Relaxed structures: Zn0.375Cd0.625Se/Zn0.5625Cd0.25Mg0.1875Se on InP(001)

Each layer is strained to the substrate's lattice, and an alloy is one quasirandom cell.

Bulk Zn0.5625Cd0.25Mg0.1875Se, strained in its (001) plane (4 Cd, 3 Mg, 16 Se and 9 Zn atoms), relaxed in r2SCAN+rVV10:
32
Lattice="8.3226 0 0 0 8.3226 0 0 0 11.4471" pbc="T T T"
Zn 0.033 0.021 0.777
Cd 4.129 0.014 0.776
Zn 0.031 4.148 0.768
Cd 4.127 4.142 0.776
Se 6.349 0.075 2.209
Se 6.357 4.107 2.184
Se 1.961 4.164 2.27
Se 1.975 8.317 2.299
Zn 2.036 2.097 3.616
Zn 6.304 2.107 3.593
Zn 2.03 6.222 3.629
Mg 6.299 6.24 3.609
Se 4.168 2.18 4.874
Se 4.096 6.134 4.939
Se 0.003 2.081 5.02
Se 0.072 6.244 5.087
Zn 0.028 0.025 6.386
Cd 4.121 0.021 6.394
Zn 0.03 4.137 6.388
Zn 4.123 4.132 6.376
Se 6.244 4.194 7.675
Se 2.065 4.103 7.794
Se 6.358 8.255 7.786
Se 1.951 0.075 7.894
Zn 2.008 2.114 9.253
Cd 6.313 2.096 9.272
Mg 2.022 6.236 9.275
Mg 6.306 6.189 9.278
Se 4.043 2.08 10.605
Se 4.163 6.239 10.637
Se 0.119 2.093 10.842
Se 0.006 6.237 10.876

A superlattice of the two layers (21 Cd, 4 Mg, 48 Se and 23 Zn atoms), relaxed in r2SCAN:
96
Lattice="8.3226 0 0 0 8.3226 0 0 0 35.2052" pbc="T T T"
Zn 0.019 0.081 0.814
Cd 4.152 0.06 0.79
Cd 0.006 4.115 0.833
Cd 4.143 4.095 0.774
Se 1.973 0.145 2.288
Se 6.355 0.131 2.262
Se 2.093 4.042 2.424
Se 6.219 4.051 2.4
Zn 2.044 2.05 3.847
Zn 6.277 2.049 3.812
Cd 2.034 6.297 3.781
Cd 6.282 6.297 3.776
Se 4.167 1.957 5.135
Se 8.312 2.082 5.258
Se 4.16 6.349 5.308
Se 8.317 6.241 5.43
Zn 4.159 0.035 6.671
Zn 8.314 0.037 6.686
Cd 4.158 4.105 6.689
Zn 8.313 4.125 6.699
Se 2.079 0.019 8.013
Se 6.233 0.018 8.018
Se 1.958 4.161 8.151
Se 6.353 4.163 8.156
Cd 2.041 2.039 9.696
Cd 6.278 2.039 9.698
Cd 2.041 6.302 9.704
Cd 6.278 6.302 9.708
Se 4.16 2.082 11.238
Se 8.322 1.952 11.344
Se 4.16 6.245 11.285
Se 0 6.379 11.394
Cd 0.001 4.142 12.8
Zn 0.003 0.035 12.857
Cd 4.167 0.028 12.88
Cd 4.166 4.136 12.877
Se 1.958 0.104 14.339
Se 6.374 0.106 14.345
Se 2.051 4.061 14.443
Se 6.278 4.059 14.45
Zn 2.016 2.052 15.847
Zn 6.325 2.052 15.859
Cd 2.003 6.276 15.864
Cd 6.334 6.275 15.869
Se 4.163 2.036 17.081
Se 0.019 2.057 17.335
Se 4.167 6.259 17.333
Se 0.01 6.254 17.582
Zn 0.024 0.063 18.839
Cd 4.156 0.075 18.838
Zn 0.023 4.087 18.781
Cd 4.156 4.065 18.765
Se 6.362 4.076 20.222
Se 1.984 0.025 20.332
Se 6.357 0.079 20.289
Se 1.977 4.127 20.265
Zn 2.028 6.212 21.619
Mg 6.293 6.214 21.634
Zn 2.042 2.104 21.672
Zn 6.311 2.105 21.664
Se 4.17 2.176 22.934
Se 4.088 6.127 22.955
Se 0.013 2.082 23.078
Se 0.076 6.24 23.099
Zn 0.033 0.013 24.426
Cd 4.116 0.003 24.431
Zn 0.032 4.147 24.423
Zn 4.126 4.138 24.413
Se 6.247 4.214 25.712
Se 2.067 4.098 25.827
Se 6.358 8.259 25.826
Se 1.952 0.054 25.946
Zn 2.01 2.111 27.287
Cd 6.309 2.112 27.302
Mg 2.02 6.205 27.315
Mg 6.311 6.202 27.319
Se 4.042 2.103 28.653
Se 4.163 6.213 28.665
Se 0.118 2.106 28.88
Se 0.008 6.215 28.903
Zn 0.032 0.01 30.223
Cd 4.122 0.003 30.222
Zn 0.03 4.151 30.283
Cd 4.118 4.15 30.302
Se 6.349 0.043 31.637
Se 6.359 4.113 31.712
Se 1.966 8.3 31.74
Se 1.95 4.183 31.814
Zn 6.312 2.051 33.039
Zn 2.022 2.053 33.077
Mg 6.296 6.267 33.112
Zn 2 6.271 33.158
Se 4.173 2.072 34.29
Se 4.1 6.244 34.442
Se 8.317 1.988 34.48
Se 0.036 6.361 34.639
